Relaxed structures from a DFT study of BC adsorbed on Ni-terminated δ-Ni2Si(100) (axes b < a < c)

They can include metastable forms and reference structures, such as a clean host or a free molecule. Learned potentials proposed many of the starting structures, and made any amorphous part.

A slab (BCNi48Si24), relaxed in rev-vdW-DF2 with the first 32 atoms held:
74
Lattice="10.2355 0 0 -0.551 10.2207 0 0 0 20" pbc="T T F"
Ni 0.311 1.679 6
Ni 7.85 4.234 6
Ni 5.154 6.789 6
Ni 2.457 9.344 6
Ni 4.737 0.949 6.646
Ni 2.041 3.504 6.646
Ni 9.58 6.059 6.646
Ni 6.883 8.614 6.646
Si 9.008 0.055 6.872
Si 6.311 2.61 6.872
Si 3.615 5.165 6.872
Si 0.918 7.72 6.872
Si 2.542 1.332 7.232
Si -0.155 3.887 7.232
Si 7.384 6.443 7.232
Si 4.687 8.998 7.232
Ni 8.507 2.226 7.459
Ni 5.81 4.782 7.459
Ni 3.114 7.337 7.459
Ni 0.417 9.892 7.459
Ni 6.777 0.401 8.104
Ni 4.081 2.956 8.104
Ni 1.384 5.511 8.104
Ni 8.923 8.067 8.104
Ni 0.762 2.154 8.508
Ni 8.3 4.709 8.508
Ni 5.604 7.264 8.508
Ni 2.907 9.819 8.508
Ni 9.268 0.329 9.154
Ni 6.571 2.884 9.154
Ni 3.874 5.439 9.154
Ni 1.178 7.994 9.154
Si 5 1.218 9.345
Si 2.297 3.778 9.339
Si 9.832 6.339 9.363
Si 7.149 8.887 9.363
Si 8.729 2.462 9.795
Si 6.033 5.014 9.773
Si 3.338 7.579 9.781
Si 0.629 10.136 9.79
Ni 2.772 1.572 9.92
Ni 0.078 4.138 9.916
Ni 4.926 9.243 9.941
Ni 7.612 6.685 9.971
Ni 4.472 3.377 10.517
Ni 1.797 5.96 10.54
Ni 7.212 0.822 10.568
Ni 9.34 8.511 10.552
Ni 0.354 1.756 11.031
Ni 5.183 6.813 11.009
Ni 2.481 9.388 11.03
Ni 7.893 4.274 11.06
Ni 4.716 0.929 11.571
Ni 2.02 3.495 11.572
Ni 9.538 6.061 11.599
Ni 6.846 8.554 11.594
Ni 8.486 2.213 12.23
Si 6.241 2.525 12.23
Ni 5.738 4.698 12.16
Ni 3.111 7.311 12.207
Si 0.9 7.681 12.207
Ni 0.393 9.915 12.211
Si 2.527 1.331 12.255
Si -0.172 3.896 12.253
Si 3.536 5.098 12.288
Si 7.335 6.278 12.331
Si 4.634 9.008 12.276
Si 8.947 0.049 12.494
Ni 4.037 2.915 12.901
Ni 1.347 5.493 12.896
Ni 9.024 8.136 12.948
Ni 6.703 0.346 12.976
C 7.285 7.58 13.566
B 7.124 9.006 13.691

A slab (BCNi48Si24), relaxed in rev-vdW-DF2 with the first 32 atoms held:
74
Lattice="10.2355 0 0 -0.551 10.2207 0 0 0 20" pbc="T T F"
Ni 0.311 1.679 6
Ni 7.85 4.234 6
Ni 5.154 6.789 6
Ni 2.457 9.344 6
Ni 4.737 0.949 6.646
Ni 2.041 3.504 6.646
Ni 9.58 6.059 6.646
Ni 6.883 8.614 6.646
Si 9.008 0.055 6.872
Si 6.311 2.61 6.872
Si 3.615 5.165 6.872
Si 0.918 7.72 6.872
Si 2.542 1.332 7.232
Si -0.155 3.887 7.232
Si 7.384 6.443 7.232
Si 4.687 8.998 7.232
Ni 8.507 2.226 7.459
Ni 5.81 4.782 7.459
Ni 3.114 7.337 7.459
Ni 0.417 9.892 7.459
Ni 6.777 0.401 8.104
Ni 4.081 2.956 8.104
Ni 1.384 5.511 8.104
Ni 8.923 8.067 8.104
Ni 0.762 2.154 8.508
Ni 8.3 4.709 8.508
Ni 5.604 7.264 8.508
Ni 2.907 9.819 8.508
Ni 9.268 0.329 9.154
Ni 6.571 2.884 9.154
Ni 3.874 5.439 9.154
Ni 1.178 7.994 9.154
Si 2.302 3.779 9.315
Si 7.138 8.883 9.273
Si 5.009 1.242 9.414
Si 9.832 6.332 9.456
Si 8.736 2.454 9.768
Si 6.04 5.021 9.781
Si 3.338 7.588 9.788
Si 0.66 10.136 9.785
Ni 2.789 1.595 9.935
Ni 0.091 4.129 9.94
Ni 4.926 9.259 9.919
Ni 7.609 6.703 9.969
Ni 7.213 0.858 10.548
Ni 1.756 5.984 10.549
Ni 9.38 8.473 10.55
Ni 4.515 3.44 10.565
Ni 7.886 4.231 10.918
Ni 2.562 9.454 11.025
Ni 0.313 1.712 11.06
Ni 5.17 6.77 11.075
Ni 2.067 3.507 11.538
Ni 6.874 8.71 11.493
Ni 4.767 0.975 11.664
Ni 9.44 5.981 11.782
Si 9.019 0.045 12.154
Si 3.61 5.153 12.183
Ni 3.043 7.357 12.197
Si 4.681 8.966 12.243
Ni 0.462 9.844 12.198
Si 2.518 1.348 12.256
Ni 8.46 2.217 12.286
Si -0.063 3.81 12.281
Ni 5.868 4.728 12.345
Si 7.184 6.717 12.33
Si 0.805 7.615 12.313
Si 6.125 2.387 12.899
Ni 3.984 2.982 12.945
B 8.045 4.992 12.873
Ni 1.412 5.456 12.909
Ni 8.865 8.16 12.926
Ni 6.804 0.284 12.954
C 7.426 3.677 13.016

A slab (BCNi48Si24), relaxed in rev-vdW-DF2 with the first 32 atoms held:
74
Lattice="10.2355 0 0 -0.551 10.2207 0 0 0 20" pbc="T T F"
Ni 0.311 1.679 6
Ni 7.85 4.234 6
Ni 5.154 6.789 6
Ni 2.457 9.344 6
Ni 4.737 0.949 6.646
Ni 2.041 3.504 6.646
Ni 9.58 6.059 6.646
Ni 6.883 8.614 6.646
Si 9.008 0.055 6.872
Si 6.311 2.61 6.872
Si 3.615 5.165 6.872
Si 0.918 7.72 6.872
Si 2.542 1.332 7.232
Si -0.155 3.887 7.232
Si 7.384 6.443 7.232
Si 4.687 8.998 7.232
Ni 8.507 2.226 7.459
Ni 5.81 4.782 7.459
Ni 3.114 7.337 7.459
Ni 0.417 9.892 7.459
Ni 6.777 0.401 8.104
Ni 4.081 2.956 8.104
Ni 1.384 5.511 8.104
Ni 8.923 8.067 8.104
Ni 0.762 2.154 8.508
Ni 8.3 4.709 8.508
Ni 5.604 7.264 8.508
Ni 2.907 9.819 8.508
Ni 9.268 0.329 9.154
Ni 6.571 2.884 9.154
Ni 3.874 5.439 9.154
Ni 1.178 7.994 9.154
Si 4.978 1.225 9.326
Si 2.298 3.777 9.348
Si 9.841 6.314 9.332
Si 7.124 8.873 9.32
Si 0.67 10.148 9.742
Si 8.746 2.486 9.765
Si 6.045 5.038 9.787
Si 3.355 7.585 9.786
Ni 2.772 1.589 9.947
Ni 7.63 6.703 9.932
Ni 4.925 9.256 9.934
Ni 0.084 4.131 9.952
Ni 7.162 0.909 10.547
Ni 4.49 3.428 10.538
Ni 1.832 5.941 10.536
Ni 9.421 8.494 10.555
Ni 7.885 4.223 11.05
Ni 5.226 6.868 11.048
Ni 0.339 1.687 11.056
Ni 2.421 9.38 11.06
Ni 4.693 0.921 11.558
Ni 2.007 3.471 11.583
Ni 9.548 6.022 11.573
Ni 6.895 8.639 11.585
Si 9.03 0.081 11.685
Si 0.894 7.616 12.13
Si 6.207 2.576 12.177
Ni 5.784 4.792 12.217
Ni 3.125 7.31 12.216
Si 2.519 1.306 12.291
Si -0.183 3.85 12.298
Si 3.541 5.087 12.277
Si 7.395 6.441 12.263
Si 4.676 9.013 12.271
Ni 8.432 2.213 12.438
Ni 0.442 9.826 12.523
Ni 4.04 2.918 12.894
Ni 1.346 5.469 12.889
Ni 6.707 0.457 12.973
Ni 8.964 8.049 12.967
C 9.078 9.844 13.543
B 8.532 0.578 13.677

A slab (BCNi48Si24), relaxed in rev-vdW-DF2 with the first 32 atoms held:
74
Lattice="10.2355 0 0 -0.551 10.2207 0 0 0 20" pbc="T T F"
Ni 0.311 1.679 6
Ni 7.85 4.234 6
Ni 5.154 6.789 6
Ni 2.457 9.344 6
Ni 4.737 0.949 6.646
Ni 2.041 3.504 6.646
Ni 9.58 6.059 6.646
Ni 6.883 8.614 6.646
Si 9.008 0.055 6.872
Si 6.311 2.61 6.872
Si 3.615 5.165 6.872
Si 0.918 7.72 6.872
Si 2.542 1.332 7.232
Si -0.155 3.887 7.232
Si 7.384 6.443 7.232
Si 4.687 8.998 7.232
Ni 8.507 2.226 7.459
Ni 5.81 4.782 7.459
Ni 3.114 7.337 7.459
Ni 0.417 9.892 7.459
Ni 6.777 0.401 8.104
Ni 4.081 2.956 8.104
Ni 1.384 5.511 8.104
Ni 8.923 8.067 8.104
Ni 0.762 2.154 8.508
Ni 8.3 4.709 8.508
Ni 5.604 7.264 8.508
Ni 2.907 9.819 8.508
Ni 9.268 0.329 9.154
Ni 6.571 2.884 9.154
Ni 3.874 5.439 9.154
Ni 1.178 7.994 9.154
Si 4.995 1.216 9.262
Si 9.839 6.335 9.328
Si 7.154 8.895 9.386
Si 2.296 3.772 9.475
Si 8.731 2.478 9.773
Si 6.033 5.036 9.78
Si 3.342 7.576 9.788
Si 0.65 10.135 9.784
Ni 7.627 6.699 9.932
Ni 4.931 9.248 9.914
Ni 2.803 1.57 9.967
Ni 0.068 4.152 9.962
Ni 4.474 3.432 10.547
Ni 7.248 0.848 10.56
Ni 1.83 5.911 10.553
Ni 9.367 8.537 10.563
Ni 0.345 1.743 10.92
Ni 7.865 4.264 11.04
Ni 5.213 6.87 11.018
Ni 2.441 9.367 11.08
Ni 4.862 0.945 11.481
Ni 9.565 6.087 11.552
Ni 6.86 8.603 11.629
Ni 1.983 3.352 11.782
Si 6.293 2.623 12.185
Ni 5.756 4.828 12.212
Ni 3.11 7.276 12.21
Si 0.877 7.72 12.234
Si 4.655 8.98 12.246
Si 2.889 1.122 12.345
Ni 8.476 2.21 12.277
Si 9.964 3.953 12.32
Si 3.504 5.052 12.301
Si 7.392 6.429 12.264
Ni 0.323 9.946 12.318
Si 8.272 10.141 12.533
C 1.265 1.729 12.82
Ni 4.189 2.919 12.921
Ni 1.308 5.519 12.897
Ni 8.916 8.004 12.937
Ni 6.67 0.402 12.951
B 10.087 1.473 13.032

A slab (BCNi48Si24), relaxed in rev-vdW-DF2 with the first 32 atoms held:
74
Lattice="10.2355 0 0 -0.551 10.2207 0 0 0 20" pbc="T T F"
Ni 0.311 1.679 6
Ni 7.85 4.234 6
Ni 5.154 6.789 6
Ni 2.457 9.344 6
Ni 4.737 0.949 6.646
Ni 2.041 3.504 6.646
Ni 9.58 6.059 6.646
Ni 6.883 8.614 6.646
Si 9.008 0.055 6.872
Si 6.311 2.61 6.872
Si 3.615 5.165 6.872
Si 0.918 7.72 6.872
Si 2.542 1.332 7.232
Si -0.155 3.887 7.232
Si 7.384 6.443 7.232
Si 4.687 8.998 7.232
Ni 8.507 2.226 7.459
Ni 5.81 4.782 7.459
Ni 3.114 7.337 7.459
Ni 0.417 9.892 7.459
Ni 6.777 0.401 8.104
Ni 4.081 2.956 8.104
Ni 1.384 5.511 8.104
Ni 8.923 8.067 8.104
Ni 0.762 2.154 8.508
Ni 8.3 4.709 8.508
Ni 5.604 7.264 8.508
Ni 2.907 9.819 8.508
Ni 9.268 0.329 9.154
Ni 6.571 2.884 9.154
Ni 3.874 5.439 9.154
Ni 1.178 7.994 9.154
Si 4.994 1.219 9.34
Si 2.299 3.777 9.336
Si 9.839 6.333 9.32
Si 7.141 8.89 9.375
Si 8.74 2.457 9.792
Si 6.056 5.017 9.787
Si 3.343 7.578 9.783
Si 0.63 10.158 9.792
Ni 2.781 1.584 9.933
Ni 7.625 6.694 9.924
Ni 4.915 9.237 9.928
Ni 0.084 4.142 9.951
Ni 7.176 0.834 10.53
Ni 4.517 3.399 10.53
Ni 1.808 5.969 10.526
Ni 9.348 8.533 10.563
Ni 0.403 1.803 11.037
Ni 5.194 6.798 11.028
Ni 2.438 9.381 11.039
Ni 7.931 4.234 11.058
Ni 4.693 0.915 11.562
Ni 2.1 3.565 11.567
Ni 9.578 6.093 11.559
Ni 6.823 8.52 11.614
Ni 8.435 2.054 12.236
Si 6.24 2.518 12.213
Ni 5.817 4.729 12.212
Ni 3.123 7.327 12.204
Si 0.887 7.705 12.233
Si 2.538 1.329 12.289
Si -0.074 4.099 12.306
Si 3.612 5.122 12.329
Si 7.399 6.365 12.261
Si 4.637 8.986 12.257
Ni 0.372 9.896 12.288
Si 8.291 10.032 12.37
Ni 6.67 0.326 12.911
Ni 4.074 2.917 12.899
Ni 1.454 5.619 12.918
Ni 8.904 7.951 12.953
B 0.033 1.169 13.104
C 10.008 2.574 13.202
